Relaxed structures from a DFT study of these cases:
- an O vacancy with added N near the interface of amorphous Al2O3 on amorphous InGa3Zn2O8
- an O vacancy near the interface of amorphous Al2O3 on amorphous InGa3Zn2O8

They can include metastable forms and reference structures, such as a clean host or a free molecule. Learned potentials proposed many of the starting structures, and made any amorphous part.

A periodic cell (Al52Ga30In10NO157Zn20, charge +3), relaxed in r2SCAN:
270
Lattice="11 0 0 0 11 0 0 0 25.3497" pbc="T T T"
Al 0.592 0.81 0.006
O 7.922 9.434 0.249
O 0.39 9.934 0.294
Ga 8.45 4.038 0.411
O 5.567 7.065 0.405
In 2.552 3.876 0.511
Zn 7.684 0.369 0.718
Zn 3.707 0.669 0.737
Ga 9.678 9.128 0.927
Ga 5.559 5.148 1.034
Ga 3.544 7.298 0.978
O 5.835 3.151 1.206
O 3.724 5.425 1.226
O 9.12 5.534 1.228
O 1.665 7.776 1.188
In 0.148 6.246 1.339
O 3.086 2.254 1.7
O 9.02 2.833 1.655
O 3.394 10.05 1.689
O 0.444 1.02 1.838
Zn 10.961 2.881 1.801
Zn 1.529 9.721 1.94
O 6.316 0.337 2.132
O 9.073 10.598 2.123
O 0.929 4.441 2.301
O 9.945 7.856 2.329
Ga 6.069 2.061 2.639
O 4.065 7.78 2.736
O 6.071 5.51 2.801
Zn 8.417 6.454 2.83
O 7.265 8.015 2.862
Ga 10.345 0.374 3.229
Zn 8.739 3.642 3.384
Ga 5.714 7.278 3.413
Ga 3.948 9.826 3.421
In 7.357 10.005 3.414
Ga 2.883 1.985 3.482
O 0.461 9.843 3.621
O 0.974 6.7 3.75
O 7.319 2.416 3.936
O 4.696 2.529 3.873
Zn 4.827 4.566 3.922
Ga 10.779 8.097 3.977
O 2.95 0.299 4.098
Ga 1.345 4.789 4.08
Zn 2.825 7.125 4.222
O 10.03 1.899 4.286
O 8.728 5.256 4.333
O 5.516 9.7 4.363
O 1.82 2.939 4.582
O 3.159 5.241 4.661
O 8.729 10.673 4.884
O 3.043 8.866 4.973
Ga 8.323 1.497 5.229
O 5.311 7.192 5.205
Zn 1.723 10.321 5.157
Ga 5.494 2.424 5.592
O 5.91 4.233 5.625
O 10.027 7.968 5.606
O 0.54 4.698 5.79
Zn 10.67 2.941 5.9
Ga 4.693 8.82 5.969
O 6.665 1.11 6.109
In 7.784 5.008 6.239
Zn 4.769 5.837 6.406
O 8.738 2.863 6.498
In 2.429 3.822 6.555
Zn 10.739 6.301 6.594
O 4.038 2.405 6.733
In 9.099 9.534 6.668
O 0.586 10.267 6.653
O 4.529 10.431 6.954
O 7.056 9.127 7.156
O 0.925 2.447 7.429
O 1.346 7.038 7.406
Ga 6.305 10.785 7.397
O 9.19 5.726 7.505
O 6.294 5.977 7.649
Zn 1.471 0.576 7.744
O 3.621 5.063 7.739
O 4.208 8.02 7.743
Ga 0.853 8.72 7.745
O 8.803 0.216 8.048
O 10.104 8.812 8.425
Ga 4.415 1.89 8.451
In 7.995 2.197 8.456
Ga 3.832 9.765 8.625
O 6.098 1.149 8.691
Zn 2.863 6.692 8.668
In 6.153 7.798 8.755
O 3.107 0.715 8.876
Ga 5.419 4.802 8.933
O 2.015 9.49 8.893
O 7.095 3.971 9.1
Ga 0.327 2.718 9.2
Zn 8.742 5.096 9.26
O 9.603 3.189 9.501
O 5.46 9.688 9.582
O 0.214 0.851 9.676
O 4.471 3.27 9.656
O 1.574 3.942 9.783
Ga 9.553 10.909 9.752
O 4.808 6.29 9.92
Ga 9.475 7.868 9.861
O 7.743 7.318 9.974
Zn 1.865 0.026 10.337
O 10.009 6.206 10.385
Zn 6.26 0.204 10.547
O 8.169 0.963 10.543
O 2.023 6.938 10.554
Ga 3.034 3.331 10.782
O 9.779 9.441 10.933
In 0.726 5.396 11.147
O 2.93 9.804 11.318
O 2.402 1.759 11.525
In 9.065 2.578 11.61
Ga 4.397 6.349 11.706
Zn 7.81 6.303 11.72
Ga 2.097 8.292 11.825
O 5.276 0.996 12.026
O 10.913 3.536 11.952
O 3.449 4.683 11.988
O 8.174 4.449 12.148
O 6.023 6.844 12.419
Zn 3.621 0.168 12.493
O 10.239 1.093 12.796
Ga 1.022 1.55 12.783
Ga 9.783 9.069 12.764
O 3.419 7.465 12.87
O 8.432 7.818 12.959
O 0.569 8.31 12.998
O 0.605 5.617 13.3
Ga 6.148 1.813 13.377
O 1.908 0.055 13.486
Ga 6.667 8.209 13.537
O 7.986 2.116 13.614
O 5.924 3.631 13.654
Al 10.954 4.049 13.66
Zn 4.051 4.095 13.678
Al 7.754 4.081 13.819
O 6.517 10.003 13.778
O 1.152 2.831 14.072
Al 0.633 7.037 14.284
O 9.616 10.023 14.333
Ga 9.386 0.955 14.525
O 9.478 4.056 14.644
Al 3.692 7.48 14.631
O 7.449 5.591 14.79
O 4.121 5.685 14.931
O 5.483 1.3 15.079
O 5.622 7.601 15.066
O 3.275 9.226 15.11
Al 1.905 10.425 15.1
O 2.06 6.817 15.279
O 10.228 7.25 15.318
Al 6.462 10.789 15.323
O 3.229 3.383 15.404
Al 5.796 5.785 15.544
Al 1.378 2.493 15.814
Al 2.531 5.097 15.794
Al 8.644 6.505 15.811
Al 9.831 8.984 15.776
O 8.059 0.39 15.881
O 10.449 1.92 15.932
O 2.164 0.905 16.019
Al 4.75 2.668 16.039
O 0.545 9.651 16.035
O 0.847 4.286 16.148
O 8.186 8.232 16.162
Al 9.772 3.584 16.408
O 5.746 4.094 16.399
O 5.741 9.768 16.548
Al 4.061 9.352 16.695
Al 6.506 8.129 16.934
O 8.062 2.969 17.068
O 8.949 5.214 17.081
O 6.639 6.302 17.105
Al 8.053 1.262 17.413
Al 7.176 4.53 17.362
O 4.275 7.757 17.353
O 4.269 1.894 17.518
O 2.74 5.279 17.546
O 2.911 10.189 17.64
Al 1.113 9.641 17.746
Al 2.683 0.998 17.84
O 1.589 2.516 17.789
Al 2.877 6.957 18.035
Al 1.263 4.343 18.137
O 6.568 0.675 18.189
O 10.392 3.522 18.219
O 1.474 7.991 18.177
O 10.275 9.149 18.327
O 9.421 0.891 18.486
Al 10.995 1.844 18.544
O 0.936 0.203 18.621
O 0.298 5.829 18.552
O 7.003 8.718 18.592
Al 9.718 5.148 18.848
Al 5.147 1.571 19.003
Al 10.862 7.522 18.977
O 9.045 6.825 19.163
O 5.773 3.327 19.397
N 6.506 4.32 19.385
Al 6.566 10.308 19.36
Al 9.593 10.385 19.422
O 3.505 0.945 19.622
O 3.362 6.767 19.726
Al 7.593 7.551 19.807
O 1.875 4.214 20.02
O 5.038 9.559 20.012
O 5.974 6.736 20.117
O 0.507 1.886 20.27
Al 4.622 7.863 20.317
O 8.063 10.355 20.301
Al 1.055 0.154 20.49
O 5.975 1.034 20.489
O 9.822 4.779 20.597
O 2.208 9.723 20.593
O 0.269 7.556 20.707
Al 3.775 10.572 20.72
Al 2.892 5.431 20.764
O 10.515 10.378 20.909
Al 1.329 3.031 21.246
Al 5.958 5.432 21.286
O 4.357 4.604 21.394
Al 0.088 5.904 21.493
O 7.632 8.054 21.468
Al 1.813 8.158 21.587
Al 6.894 1.579 21.856
O 1.841 6.213 21.93
O 3.736 8.117 21.856
Al 8.028 9.64 21.951
O 8.497 2.381 22.096
Al 9.109 4.259 22.149
O 7.429 4.957 22.178
O 1.215 0.45 22.265
O 2.751 2.537 22.288
O 0.304 3.908 22.386
O 4.045 0.002 22.454
Al 4.238 3.392 22.706
Al 10.859 10.307 22.744
O 7.012 10.961 22.696
O 5.804 2.575 22.833
O 9.905 6.044 22.808
O 5.441 6.338 22.929
O 9.389 9.267 23.014
Al 2.634 0.911 23.095
O 1.038 8.889 23.075
Al 4.418 7.723 23.431
Al 5.445 10.714 23.547
Al 9.448 7.555 23.588
Al 6.934 5.814 23.662
Al 9.016 1.92 23.755
O 10.252 0.69 24.001
O 5.573 9.012 23.978
O 9.415 3.713 24.082
Al 0.21 4.048 24.133
O 7.836 7.173 24.226
O 4.186 3.527 24.454
O 3.07 7.829 24.551
O 2.26 0.601 24.736
O 5.202 0.847 24.848
O 7.632 1.886 24.838
Al 5.834 2.567 24.782
Al 1.25 8.379 24.804
O 6.824 4.614 24.946
O 1.089 5.258 24.999
O 10.487 7.713 25.017
Al 6.74 8.244 25.135
O 0.699 2.683 25.16

A periodic cell (Al52Ga30In10NO157Zn20, charge +3, net moment 2 μB), relaxed in r2SCAN:
270
Lattice="11 0 0 0 11 0 0 0 25.3497" pbc="T T T"
Al 0.577 0.818 0.001
O 7.924 9.47 0.26
O 0.376 9.945 0.294
Ga 8.459 4.014 0.424
In 2.54 3.892 0.528
O 5.579 7.1 0.47
Zn 7.704 0.403 0.744
Zn 3.692 0.676 0.746
Ga 9.672 9.138 0.937
Ga 3.538 7.327 0.996
Ga 5.55 5.162 1.072
O 5.816 3.158 1.23
O 3.716 5.449 1.222
O 9.124 5.517 1.24
O 1.653 7.787 1.198
In 0.145 6.251 1.345
O 3.074 2.263 1.708
O 9.028 2.814 1.669
O 3.393 10.049 1.69
O 0.446 1.018 1.839
Zn 10.97 2.881 1.809
Zn 1.523 9.74 1.941
O 6.321 0.345 2.142
O 9.075 10.606 2.138
O 0.934 4.443 2.306
O 9.938 7.858 2.331
Ga 6.063 2.064 2.657
O 6.064 5.517 2.832
Zn 8.414 6.451 2.837
O 4.052 7.788 2.759
O 7.268 8.018 2.875
Ga 10.348 0.38 3.239
Zn 8.749 3.637 3.394
Ga 5.71 7.291 3.424
Ga 3.941 9.821 3.427
In 7.356 10.01 3.423
Ga 2.881 1.988 3.49
O 0.459 9.845 3.624
O 0.969 6.699 3.755
O 7.319 2.421 3.946
O 4.691 2.529 3.889
Zn 4.825 4.567 3.95
Ga 10.777 8.099 3.976
O 2.945 0.298 4.096
Ga 1.342 4.789 4.089
Zn 2.816 7.128 4.248
O 10.031 1.903 4.292
O 8.73 5.254 4.339
O 5.512 9.698 4.365
O 1.816 2.939 4.589
O 3.153 5.242 4.674
O 8.731 10.677 4.889
O 3.038 8.87 4.99
Ga 8.322 1.499 5.236
O 5.308 7.195 5.216
Zn 1.72 10.325 5.161
Ga 5.492 2.42 5.606
O 5.911 4.228 5.643
O 10.024 7.967 5.604
O 0.538 4.697 5.798
Zn 10.673 2.938 5.908
Ga 4.692 8.823 5.978
O 6.665 1.105 6.113
In 7.787 5.006 6.246
Zn 4.772 5.84 6.418
O 8.739 2.863 6.502
In 2.428 3.824 6.565
Zn 10.737 6.303 6.593
O 4.035 2.402 6.742
In 9.098 9.531 6.666
O 0.58 10.269 6.652
O 4.533 10.431 6.961
O 7.057 9.122 7.157
O 0.929 2.44 7.428
O 1.35 7.04 7.395
Ga 6.311 10.78 7.405
O 9.191 5.732 7.509
Zn 1.478 0.57 7.745
O 3.625 5.063 7.745
O 6.299 5.977 7.654
Ga 0.854 8.72 7.737
O 4.21 8.02 7.751
O 8.802 0.212 8.044
O 10.106 8.811 8.421
Ga 4.42 1.888 8.458
In 7.999 2.192 8.457
Ga 3.835 9.765 8.633
O 6.103 1.147 8.695
Zn 2.866 6.695 8.662
In 6.158 7.795 8.76
O 3.114 0.712 8.88
Ga 5.428 4.799 8.938
O 2.014 9.494 8.885
O 7.103 3.968 9.094
Ga 0.337 2.713 9.201
Zn 8.753 5.088 9.262
O 9.611 3.184 9.492
O 5.468 9.685 9.582
O 0.217 0.846 9.672
O 4.484 3.268 9.661
Ga 9.559 10.901 9.744
O 1.594 3.936 9.763
O 4.822 6.286 9.925
Ga 9.479 7.861 9.853
O 7.747 7.314 9.979
Zn 1.869 0.026 10.336
O 10.024 6.203 10.372
Zn 6.273 0.199 10.546
O 8.179 0.956 10.538
O 2.04 6.939 10.541
Ga 3.042 3.325 10.782
O 9.782 9.434 10.925
In 0.745 5.396 11.124
O 2.938 9.8 11.306
O 2.416 1.746 11.518
In 9.086 2.569 11.599
Ga 4.397 6.34 11.707
Zn 7.81 6.29 11.716
Ga 2.102 8.29 11.815
O 10.94 3.531 11.915
O 5.286 0.979 12.023
O 3.445 4.679 11.988
O 8.192 4.438 12.126
O 6.025 6.824 12.428
Zn 3.636 0.151 12.491
O 10.258 1.093 12.781
Ga 1.043 1.533 12.778
Ga 9.786 9.056 12.752
O 3.424 7.469 12.864
O 8.431 7.809 12.953
O 0.572 8.303 12.98
O 0.631 5.616 13.277
Ga 6.16 1.8 13.371
O 1.925 0.041 13.489
Ga 6.666 8.206 13.524
O 7.999 2.098 13.603
O 5.94 3.622 13.597
Al 10.988 4.041 13.619
Zn 4.068 4.08 13.672
Al 7.779 4.058 13.798
O 6.51 9.994 13.774
O 1.191 2.832 14.046
Al 0.633 7.032 14.267
O 9.632 10.019 14.31
Ga 9.403 0.948 14.513
O 9.515 4.044 14.589
Al 3.686 7.479 14.625
O 7.468 5.557 14.788
O 4.112 5.682 14.912
O 5.495 1.29 15.076
O 5.62 7.598 15.055
O 3.28 9.217 15.124
Al 1.918 10.422 15.109
O 2.054 6.814 15.274
O 10.228 7.26 15.298
Al 6.469 10.774 15.323
O 3.228 3.379 15.406
Al 5.792 5.785 15.508
Al 1.401 2.477 15.794
Al 2.524 5.09 15.781
Al 8.649 6.516 15.803
Al 9.833 8.996 15.765
O 8.08 0.342 15.874
O 10.501 1.896 15.889
O 2.208 0.902 16.019
Al 4.747 2.651 16.035
O 0.546 9.663 16.038
O 0.83 4.267 16.133
O 8.191 8.241 16.156
Al 9.845 3.583 16.35
O 5.752 4.08 16.317
O 5.748 9.763 16.563
Al 4.065 9.345 16.712
O 8.124 2.936 16.853
Al 6.513 8.11 16.928
O 8.987 5.206 17.043
O 6.67 6.284 17.054
Al 7.248 4.492 17.17
Al 8.073 1.271 17.374
O 4.271 7.744 17.365
O 4.292 1.903 17.532
O 2.716 5.274 17.532
O 2.91 10.183 17.655
O 1.592 2.511 17.784
Al 1.105 9.636 17.753
Al 2.704 1.001 17.85
Al 2.856 6.948 18.023
Al 1.255 4.334 18.144
O 6.595 0.727 18.205
O 10.382 3.505 18.209
O 1.45 7.979 18.169
O 10.262 9.142 18.328
O 9.425 0.894 18.468
Al 0.001 1.839 18.545
O 0.934 0.199 18.626
O 0.277 5.809 18.573
O 6.965 8.675 18.605
Al 9.69 5.12 18.857
Al 5.166 1.639 19.04
Al 10.835 7.508 18.981
N 6.851 4.022 19.051
O 9.017 6.801 19.168
Al 6.551 10.309 19.336
O 5.779 3.463 19.374
Al 9.584 10.387 19.412
O 3.498 0.973 19.628
O 3.329 6.768 19.718
Al 7.549 7.498 19.818
O 1.887 4.208 20.019
O 5.019 9.554 19.98
O 5.932 6.646 20.148
O 0.507 1.889 20.275
Al 4.609 7.857 20.269
O 8.049 10.345 20.284
Al 1.053 0.155 20.491
O 5.931 1 20.512
O 9.794 4.765 20.618
O 2.216 9.73 20.603
O 0.239 7.549 20.712
Al 3.79 10.593 20.712
Al 2.865 5.447 20.774
O 10.506 10.384 20.9
Al 1.338 3.031 21.248
O 4.313 4.653 21.489
Al 5.825 5.588 21.521
Al 0.07 5.884 21.512
O 7.542 8.058 21.469
Al 1.793 8.158 21.578
Al 6.867 1.589 21.847
O 3.753 8.094 21.841
O 1.823 6.241 21.935
Al 7.997 9.636 21.936
O 8.455 2.415 22.096
Al 9.018 4.293 22.148
O 7.344 5.001 22.227
O 1.198 0.447 22.271
O 2.753 2.511 22.288
O 0.368 3.961 22.387
O 4.04 10.985 22.466
Al 4.213 3.378 22.739
Al 10.837 10.307 22.733
O 7.017 10.979 22.703
O 5.782 2.569 22.85
O 9.855 6.048 22.808
O 9.367 9.261 22.989
Al 2.622 0.889 23.097
O 5.416 6.394 23.085
O 1.022 8.891 23.073
Al 4.388 7.807 23.452
Al 9.443 7.568 23.597
Al 5.45 10.745 23.558
Al 8.995 1.931 23.742
Al 6.939 5.846 23.763
O 10.228 0.695 23.994
O 5.567 9.05 24.013
O 9.408 3.724 24.064
Al 0.206 4.056 24.126
O 7.838 7.214 24.269
O 4.175 3.53 24.48
O 3.056 7.886 24.573
O 2.248 0.602 24.741
Al 5.819 2.576 24.808
Al 1.235 8.399 24.812
O 5.196 0.862 24.868
O 7.629 1.92 24.855
O 6.826 4.623 24.999
O 1.077 5.264 25.007
O 10.482 7.722 25.021
O 0.682 2.688 25.159
Al 6.731 8.283 25.175

A periodic cell (Al52Ga30In10NO157Zn20, charge +3, net moment 2 μB), relaxed in HSE06:
270
Lattice="11 0 0 0 11 0 0 0 25.3497" pbc="T T T"
O 7.928 9.459 0.261
O 0.37 9.945 0.283
Ga 8.478 4.048 0.414
O 5.594 7.098 0.438
In 2.552 3.894 0.506
Zn 7.691 0.388 0.735
Zn 3.678 0.688 0.734
Ga 9.672 9.134 0.933
Ga 3.541 7.323 0.973
Ga 5.555 5.163 1.058
O 5.817 3.154 1.217
O 3.725 5.452 1.177
O 9.136 5.543 1.23
O 1.653 7.784 1.178
In 0.149 6.256 1.332
O 3.059 2.28 1.704
O 9.042 2.852 1.655
O 3.381 10.079 1.708
O 0.433 1.027 1.809
Zn 10.987 2.897 1.77
Zn 1.518 9.738 1.924
O 9.073 10.598 2.14
O 6.334 0.353 2.153
O 0.924 4.465 2.308
O 9.954 7.864 2.326
Ga 6.076 2.073 2.651
O 4.062 7.796 2.721
O 6.051 5.532 2.813
Zn 8.421 6.459 2.838
O 7.276 8.024 2.892
Ga 10.35 0.396 3.21
Zn 8.752 3.628 3.399
Ga 5.708 7.306 3.408
Ga 3.943 9.852 3.431
In 7.359 10.011 3.424
Ga 2.894 2.005 3.489
O 0.456 9.864 3.613
O 0.973 6.719 3.76
O 7.326 2.416 3.942
O 4.704 2.54 3.878
Zn 4.837 4.58 3.954
Ga 10.781 8.116 3.972
O 2.956 0.324 4.109
Ga 1.349 4.806 4.083
Zn 2.83 7.136 4.204
O 10.027 1.888 4.296
O 8.704 5.25 4.337
O 5.514 9.687 4.351
O 1.832 2.96 4.583
O 3.156 5.254 4.655
O 8.695 10.671 4.91
O 3.043 8.879 4.957
Zn 1.72 10.323 5.146
Ga 8.315 1.492 5.238
O 5.286 7.194 5.194
Ga 5.482 2.427 5.603
O 5.91 4.229 5.643
O 10.026 7.995 5.597
O 0.542 4.703 5.785
Zn 10.659 2.954 5.917
Ga 4.68 8.817 5.961
O 6.65 1.116 6.111
In 7.776 4.998 6.239
Zn 4.768 5.853 6.426
O 8.731 2.85 6.503
In 2.424 3.827 6.551
Zn 10.734 6.316 6.583
O 4.033 2.412 6.742
In 9.085 9.53 6.676
O 0.619 10.275 6.666
O 4.532 10.418 6.949
O 7.061 9.134 7.179
O 0.927 2.471 7.44
O 1.325 7.057 7.417
Ga 6.299 10.784 7.389
O 9.185 5.713 7.481
O 3.603 5.063 7.733
O 6.292 5.978 7.656
O 4.213 8.014 7.732
Zn 1.464 0.602 7.751
Ga 0.853 8.739 7.76
O 8.812 0.219 8.052
O 10.097 8.815 8.42
Ga 4.416 1.886 8.453
In 7.998 2.186 8.463
Ga 3.836 9.755 8.614
O 6.098 1.14 8.689
Zn 2.845 6.69 8.661
In 6.147 7.794 8.759
O 3.114 0.702 8.861
Ga 5.423 4.799 8.938
O 2.033 9.465 8.915
O 7.094 3.959 9.069
Ga 0.332 2.719 9.216
Zn 8.753 5.084 9.237
O 9.605 3.177 9.498
O 4.462 3.269 9.647
O 5.451 9.676 9.58
O 0.226 0.847 9.665
O 1.578 3.935 9.803
Ga 9.459 7.869 9.85
Ga 9.562 10.916 9.751
O 4.821 6.281 9.927
O 7.736 7.308 9.968
Zn 1.891 0.025 10.333
O 10.013 6.212 10.36
Zn 6.262 0.199 10.545
O 8.185 0.968 10.543
O 2.036 6.913 10.569
Ga 3.039 3.327 10.794
O 9.763 9.437 10.924
In 0.71 5.4 11.132
O 2.91 9.794 11.348
O 2.411 1.746 11.529
In 9.082 2.573 11.613
Ga 4.393 6.334 11.709
Zn 7.795 6.293 11.725
Ga 2.1 8.27 11.831
O 10.917 3.543 11.926
O 5.296 0.966 12.045
O 3.486 4.662 11.996
O 8.177 4.431 12.138
O 6.013 6.835 12.432
Zn 3.641 0.133 12.513
Ga 9.782 9.045 12.749
O 10.269 1.111 12.796
Ga 1.056 1.526 12.806
O 3.421 7.453 12.877
O 8.417 7.818 12.952
O 0.56 8.286 12.983
O 0.617 5.609 13.279
Ga 6.168 1.788 13.391
O 1.935 0.049 13.526
Ga 6.658 8.205 13.534
O 8.005 2.089 13.606
O 5.95 3.605 13.631
Al 10.98 4.035 13.628
Zn 4.088 4.086 13.691
Al 7.779 4.05 13.811
O 6.5 9.989 13.8
O 1.192 2.84 14.057
Al 0.624 7.018 14.271
O 9.634 10.019 14.302
Ga 9.405 0.95 14.515
O 9.513 4.039 14.601
Al 3.679 7.465 14.638
O 7.469 5.546 14.806
O 4.115 5.68 14.937
O 5.499 1.287 15.092
O 5.624 7.592 15.067
O 3.273 9.202 15.133
Al 1.918 10.416 15.137
O 2.046 6.794 15.272
O 10.217 7.251 15.296
Al 6.468 10.77 15.343
O 3.233 3.377 15.416
Al 5.795 5.785 15.525
Al 9.832 8.987 15.741
Al 1.394 2.477 15.806
Al 2.525 5.081 15.795
Al 8.638 6.512 15.825
O 8.082 0.341 15.877
O 10.498 1.897 15.892
O 2.196 0.903 16.034
Al 4.75 2.651 16.047
O 0.535 9.653 16.047
O 0.831 4.262 16.148
O 8.197 8.244 16.161
O 5.752 4.082 16.337
Al 9.847 3.578 16.359
O 5.741 9.754 16.574
Al 4.06 9.328 16.717
O 8.13 2.933 16.862
Al 6.518 8.11 16.927
O 8.991 5.2 17.056
O 6.691 6.287 17.056
Al 7.256 4.487 17.171
Al 8.082 1.268 17.376
O 4.262 7.73 17.365
O 4.292 1.892 17.536
O 2.709 5.271 17.542
O 2.897 10.173 17.642
O 1.592 2.507 17.794
Al 1.094 9.627 17.762
Al 2.702 0.993 17.853
Al 2.85 6.942 18.032
Al 1.25 4.33 18.147
O 6.602 0.717 18.204
O 10.386 3.504 18.218
O 1.448 7.971 18.178
O 10.275 9.138 18.355
O 9.433 0.894 18.469
O 0.935 0.194 18.632
Al 0.007 1.838 18.55
O 0.28 5.804 18.589
O 6.964 8.669 18.605
Al 9.694 5.118 18.866
Al 5.17 1.62 19.036
N 6.833 4.018 19.046
Al 10.837 7.503 18.997
O 9.021 6.797 19.175
Al 6.557 10.304 19.337
O 5.785 3.446 19.37
Al 9.596 10.392 19.415
O 3.506 0.954 19.623
O 3.339 6.764 19.72
Al 7.554 7.5 19.817
O 1.894 4.209 20.023
O 5.023 9.549 19.977
O 5.938 6.649 20.155
O 0.519 1.886 20.277
Al 4.615 7.854 20.27
O 8.058 10.342 20.275
Al 1.057 0.151 20.492
O 5.941 0.991 20.506
O 9.789 4.761 20.626
O 2.214 9.725 20.605
O 0.242 7.536 20.724
Al 3.79 10.579 20.709
Al 2.871 5.446 20.775
O 10.507 10.392 20.906
Al 1.35 3.029 21.244
O 4.319 4.651 21.493
Al 5.823 5.594 21.526
Al 0.082 5.866 21.515
O 7.551 8.064 21.461
Al 1.794 8.152 21.578
Al 6.873 1.585 21.841
O 3.756 8.1 21.836
O 1.833 6.242 21.934
Al 8.008 9.638 21.925
O 8.45 2.424 22.096
Al 9.006 4.306 22.152
O 7.335 5.008 22.238
O 1.203 0.442 22.268
O 2.761 2.504 22.281
O 0.394 3.973 22.379
O 4.044 10.984 22.458
Al 4.222 3.367 22.731
Al 10.842 10.306 22.73
O 7.025 10.976 22.692
O 5.784 2.554 22.845
O 9.863 6.04 22.808
O 9.373 9.262 22.981
Al 2.627 0.885 23.087
O 5.41 6.402 23.081
O 1.022 8.89 23.069
Al 4.391 7.819 23.446
Al 5.457 10.752 23.543
Al 9.451 7.568 23.583
Al 8.993 1.935 23.737
Al 6.927 5.858 23.769
O 10.227 0.7 23.982
O 5.573 9.059 23.999
O 9.414 3.724 24.056
Al 0.212 4.058 24.111
O 7.845 7.22 24.248
O 4.182 3.516 24.469
O 3.062 7.904 24.567
O 2.244 0.601 24.727
O 7.63 1.908 24.846
Al 5.824 2.562 24.802
Al 1.232 8.404 24.803
O 5.197 0.852 24.863
O 6.839 4.634 25.004
O 1.079 5.25 25.01
O 10.484 7.726 25.009
O 0.691 2.689 25.136
Al 6.738 8.285 25.15
Al 0.574 0.82 25.329
